Relaxed structures: P-62m CaP(10-10) on I-42d CuGaSe2(110)

2 cells of CaP(10-10) on 2 of CuGaSe2(110), with [1-210] along [1-10]; the film is strained by +3.7% and −3.2% in the plane and −0.3% along its normal. The learned potential PET-MAD placed the film on the substrate, for up to three pairs of terminations. DFT then relaxed up to 6 Å on each side of the interface, with the rest of the substrate held and the rest of the film rigid, and the same atoms of each slab alone.

The interface (48 Ca, 24 Cu, 24 Ga, 48 P and 48 Se atoms), relaxed in r2SCAN+rVV10:
192
Lattice="4.6083 6.4309 0 -8.9742 6.4309 0 0 0 61.44" pbc="T T F"
Se -3.401 2.473 6.522
Se -5.584 8.904 6.522
Se -7.938 5.701 6.863
Se -1.146 5.7 6.863
Ga -5.898 6.819 7.442
Ga 0.893 6.819 7.442
Cu -1.494 3.41 7.467
Cu -3.676 9.841 7.467
Cu -6.474 9.459 8.663
Cu 0.317 9.459 8.663
Se 0.098 2.423 8.876
Se -4.485 5.522 8.872
Se 2.306 5.522 8.872
Ga -2.25 6.434 8.861
Ga 4.541 6.435 8.861
Se -2.085 8.853 8.876
Ga -1.067 3.226 10.832
Cu -5.586 6.423 10.817
Cu 1.205 6.423 10.817
Se -5.537 8.832 10.807
Se 1.254 8.832 10.807
Ga -3.25 9.657 10.832
Se -7.863 5.647 10.851
Se -1.071 5.647 10.851
Cu 0 0 12.81
Se 0.021 2.399 12.825
Ga -4.487 3.215 12.81
Ga 2.304 3.215 12.81
Se -4.448 5.639 12.795
Se 2.343 5.639 12.795
Cu -2.183 6.431 12.81
Se -2.161 8.83 12.825
Se -3.356 2.424 14.803
Cu -1.091 3.215 14.788
Se -1.07 5.615 14.773
Ga -5.579 6.431 14.788
Ga 1.213 6.431 14.788
Se -5.539 8.855 14.803
Cu -3.274 9.646 14.788
Se -3.253 12.045 14.773
Ga 0 0 16.766
Se 0.039 2.424 16.751
Cu -4.487 3.215 16.766
Cu 2.304 3.215 16.766
Se -4.466 5.615 16.781
Se 2.326 5.615 16.781
Ga -2.183 6.431 16.766
Se -2.144 8.855 16.751
Ga -1.091 3.215 18.744
Cu -5.579 6.431 18.744
Cu 1.213 6.431 18.744
Se -5.557 8.83 18.729
Se 1.234 8.83 18.729
Ga -3.274 9.646 18.744
Se -7.843 5.639 18.759
Se -1.052 5.639 18.759
Cu 0 0 20.722
Se 0.021 2.399 20.737
Ga -4.487 3.215 20.722
Ga 2.304 3.215 20.722
Se -4.448 5.639 20.707
Se 2.343 5.639 20.707
Cu -2.183 6.431 20.722
Se -2.161 8.83 20.737
Se -3.356 2.424 22.715
Cu -1.091 3.215 22.7
Se -1.07 5.615 22.684
Ga -5.579 6.431 22.7
Ga 1.213 6.431 22.7
Se -5.539 8.855 22.715
Cu -3.274 9.646 22.7
Se -3.253 12.045 22.684
Se -2.058 8.849 24.547
Cu 2.158 3.263 24.582
Se -4.413 5.576 24.687
Se 2.329 5.645 24.696
Ga -2.162 6.434 24.666
Ga -8.936 6.477 24.705
Se -0.086 2.461 24.76
Cu -4.404 3.18 24.767
Ga -3.476 9.789 26.246
Se -5.636 8.78 26.457
Se -7.753 5.698 26.626
Se -1.037 5.626 26.691
Cu -5.391 6.389 26.725
Cu 1.263 6.422 26.725
Ga -1.165 3.187 26.848
Se 1.129 8.825 26.851
Cu -2.858 6.509 27.86
Se -2.521 8.854 28.223
Se 2.712 5.422 28.344
Ga -0.304 9.621 28.725
Ga -5.757 9.482 28.857
Se -0.216 2.736 29.044
Se -4.685 5.656 28.985
Cu 3.239 7.221 29.869
Ca -7.08 7.176 30.644
Ca 1.282 4.699 30.744
Ca -3.301 7.876 30.764
Ca -2.474 3.861 30.854
P -0.323 8.834 30.936
P -3.142 10.86 31.09
P 1.433 7.535 31.236
P -4.88 12.041 31.159
P 1.289 2.697 32.974
P -0.516 4.038 33.017
Ca -5.654 4.368 33.012
P -3.163 5.934 32.966
P -5.028 7.203 32.978
Ca -4.979 10.081 33.132
Ca -1.189 1.175 33.169
Ca -0.44 6.931 33.151
Ca -2.591 3.959 35.066
Ca -7.07 7.152 35.051
P 4.021 5.62 35.239
P -0.478 8.872 35.234
P -3.099 10.723 35.239
P 1.38 7.53 35.307
Ca -3.286 7.707 35.347
Ca 1.203 4.497 35.354
Ca -1.105 1.278 37.286
Ca -5.592 4.494 37.286
P 1.69 2.411 37.418
P -0.924 4.304 37.419
P -2.797 5.626 37.418
P -5.411 7.519 37.419
Ca -0.293 7.156 37.551
Ca -4.78 10.372 37.551
Ca -2.727 3.737 39.611
Ca 1.07 4.31 39.612
P 3.611 5.916 39.611
Ca -7.214 6.953 39.611
P 1.759 7.215 39.611
Ca -3.417 7.526 39.612
P -0.876 9.131 39.611
P -2.728 10.43 39.611
Ca -0.293 7.155 41.673
Ca -4.78 10.371 41.673
P 1.69 2.412 41.803
P -0.925 4.304 41.806
P -2.797 5.627 41.803
P -5.412 7.519 41.806
Ca -1.106 1.278 41.937
Ca -5.593 4.493 41.937
Ca 1.199 4.494 43.872
Ca -3.288 7.709 43.872
P 3.994 5.626 44.004
P 1.38 7.519 44.005
P -0.493 8.842 44.004
P -3.107 10.735 44.005
Ca -2.597 3.941 44.136
Ca -7.085 7.156 44.136
Ca -1.234 1.095 46.198
P 1.307 2.7 46.197
P -0.545 3.999 46.197
Ca -5.721 4.31 46.198
P -3.18 5.916 46.197
Ca -0.423 6.953 46.197
P -5.032 7.215 46.197
Ca -4.91 10.168 46.197
Ca -2.597 3.94 48.259
Ca -7.084 7.156 48.259
P 3.994 5.627 48.389
P 1.38 7.519 48.392
P -0.493 8.843 48.389
P -3.108 10.735 48.392
Ca 1.198 4.493 48.523
Ca -3.289 7.709 48.523
Ca -1.105 1.278 50.458
Ca -5.592 4.494 50.458
P 1.69 2.411 50.59
P -0.924 4.304 50.591
P -2.797 5.626 50.59
P -5.411 7.519 50.591
Ca -0.299 7.144 50.719
Ca -4.786 10.36 50.719
Ca -2.75 3.724 52.713
Ca -7.237 6.939 52.713
Ca 1.047 4.282 52.777
Ca -3.44 7.498 52.777
P 3.59 5.893 52.864
P 1.755 7.21 52.868
P -0.897 9.108 52.864
P -2.732 10.426 52.868
Ca -0.413 6.986 54.74
Ca -4.901 10.201 54.74
Ca -0.907 1.553 54.941
P -0.988 4.293 54.879
Ca -5.394 4.768 54.941
P -2.775 5.579 54.889
P -5.475 7.508 54.879
P -7.262 8.795 54.889

The strained slab of P-62m CaP(10-10) alone (48 Ca and 48 P atoms), relaxed in r2SCAN+rVV10:
96
Lattice="4.6083 6.4309 0 -8.9742 6.4309 0 0 0 38.4" pbc="T T F"
Ca 1.401 4.811 7.178
P 3.999 5.625 7.208
P 1.337 7.533 7.212
Ca -3.086 8.027 7.178
P -0.489 8.84 7.208
P -3.15 10.748 7.212
Ca -2.745 3.764 7.397
Ca -7.232 6.979 7.397
P 1.288 2.723 9.238
P -0.539 4.033 9.237
P -3.2 5.939 9.238
P -5.026 7.249 9.238
Ca -1.274 1.078 9.321
Ca -5.761 4.293 9.321
Ca -0.419 7.011 9.378
Ca -4.906 10.226 9.378
Ca -2.597 3.969 11.366
Ca -7.084 7.184 11.366
Ca 1.199 4.529 11.629
P 3.997 5.67 11.552
P 1.379 7.548 11.553
Ca -3.288 7.745 11.629
P -0.49 8.886 11.552
P -3.108 10.764 11.554
Ca -1.107 1.31 13.571
Ca -5.594 4.526 13.571
P 1.688 2.443 13.703
P -0.926 4.335 13.705
P -2.799 5.658 13.703
P -5.413 7.551 13.705
Ca -0.295 7.188 13.836
Ca -4.782 10.403 13.836
Ca -2.729 3.769 15.897
Ca 1.068 4.342 15.897
P 3.61 5.947 15.896
Ca -7.216 6.985 15.897
P 1.758 7.246 15.897
Ca -3.419 7.558 15.897
P -0.877 9.163 15.896
P -2.729 10.462 15.897
Ca -0.294 7.187 17.958
Ca -4.781 10.402 17.958
P 1.688 2.444 18.088
P -0.926 4.335 18.091
P -2.799 5.659 18.088
P -5.413 7.551 18.091
Ca -1.108 1.31 18.223
Ca -5.595 4.525 18.223
Ca 1.197 4.526 20.157
Ca -3.29 7.741 20.157
P 3.992 5.658 20.289
P 1.378 7.551 20.291
P -0.495 8.873 20.289
P -3.109 10.766 20.291
Ca -2.599 3.973 20.422
Ca -7.086 7.188 20.422
Ca -1.236 1.127 22.483
P 1.306 2.732 22.482
P -0.547 4.031 22.483
Ca -5.723 4.342 22.483
P -3.182 5.947 22.482
Ca -0.425 6.985 22.483
P -5.034 7.246 22.483
Ca -4.912 10.2 22.483
Ca -2.598 3.972 24.544
Ca -7.085 7.187 24.544
P 3.993 5.659 24.674
P 1.378 7.551 24.677
P -0.494 8.874 24.674
P -3.109 10.766 24.677
Ca 1.196 4.525 24.809
Ca -3.291 7.74 24.809
Ca -1.107 1.31 26.743
Ca -5.594 4.526 26.743
P 1.688 2.443 26.875
P -0.926 4.335 26.877
P -2.799 5.658 26.875
P -5.413 7.551 26.877
Ca -0.3 7.176 27.004
Ca -4.788 10.391 27.004
Ca -2.752 3.755 28.998
Ca -7.239 6.971 28.998
Ca 1.045 4.314 29.062
P 3.588 5.924 29.149
Ca -3.442 7.529 29.062
P -0.899 9.139 29.149
P 1.753 7.242 29.153
P -2.734 10.458 29.153
Ca -0.415 7.017 31.026
Ca -4.902 10.233 31.026
Ca -0.908 1.584 31.226
P 1.711 2.395 31.174
P -0.989 4.324 31.165
Ca -5.395 4.8 31.226
P -2.776 5.611 31.174
P -5.476 7.54 31.165
